Relaxed surfaces of CuAgSb2Li4 (P2/m)

Miller indices refer to the conventional cell with roughly a = 8.3 Å, b = 4.5 Å, c = 7.9 Å, beta = 93.0°. A slab's termination, or an adsorbate's site, needn't be the most stable one. Unless it was free, the lattice is the bulk crystal's, which may come from another functional.

A (100) slab (4 Ag, 4 Cu, 16 Li and 8 Sb atoms), relaxed in r2SCAN+rVV10:
32
Lattice="4.5228 0 0 0 7.9207 0 0 0 29.6419" pbc="T T F"
Li 2.261 1.308 7.284
Li 0 5.24 7.413
Sb 0 2.541 8.424
Sb 2.261 6.672 8.517
Cu 0 7.913 8.659
Ag 2.261 3.975 9.009
Li 2.261 1.272 9.927
Li 0 5.417 10.054
Li 0 2.604 11.258
Li 2.261 6.715 11.382
Ag 2.261 4.018 12.273
Cu 0 0.086 12.598
Sb 2.261 1.321 12.727
Sb 0 5.458 12.823
Li 0 2.753 13.99
Li 2.261 6.687 14.097
Li 2.261 1.41 15.545
Li 0 5.344 15.652
Sb 0 2.64 16.819
Sb 2.261 6.776 16.915
Cu 0 0.091 17.044
Ag 2.261 4.079 17.369
Li 2.261 1.382 18.26
Li 0 5.494 18.384
Li 0 2.68 19.588
Li 2.261 6.825 19.715
Ag 2.261 4.122 20.633
Cu 0 0.185 20.983
Sb 2.261 1.425 21.125
Sb 0 5.556 21.218
Li 0 2.857 22.229
Li 2.261 6.79 22.358
